Relaxed crystal structures

FeO(OH) (Pm), relaxed in r2SCAN+rVV10:
{"group": "Pm", "cell": {"a": 3.108, "b": 3.883, "c": 3.201, "beta": 108.58}, "sites": [["Fe", "1a", 0, 0, 0], ["O", "1a", 0.392, 0, 0.6535], ["O", "1b", 0.996, 0.5, 0.1343], ["H", "1b", 0.2291, 0.5, 0.4209]]}

Fe(OH)3 (Pm), relaxed in r2SCAN+rVV10:
{"group": "Pm", "cell": {"a": 3.997, "b": 3.051, "c": 4.815, "beta": 114.04}, "sites": [["Fe", "1a", 0, 0, 0], ["O", "1b", 0.1477, 0.5, 0.3182], ["O", "1b", 0.8552, 0.5, 0.7038], ["O", "1a", 0.5261, 0, 0.0511], ["H", "1b", 0.4103, 0.5, 0.4573], ["H", "1b", 0.9872, 0.5, 0.5634], ["H", "1a", 0.6387, 0, 0.2713]]}
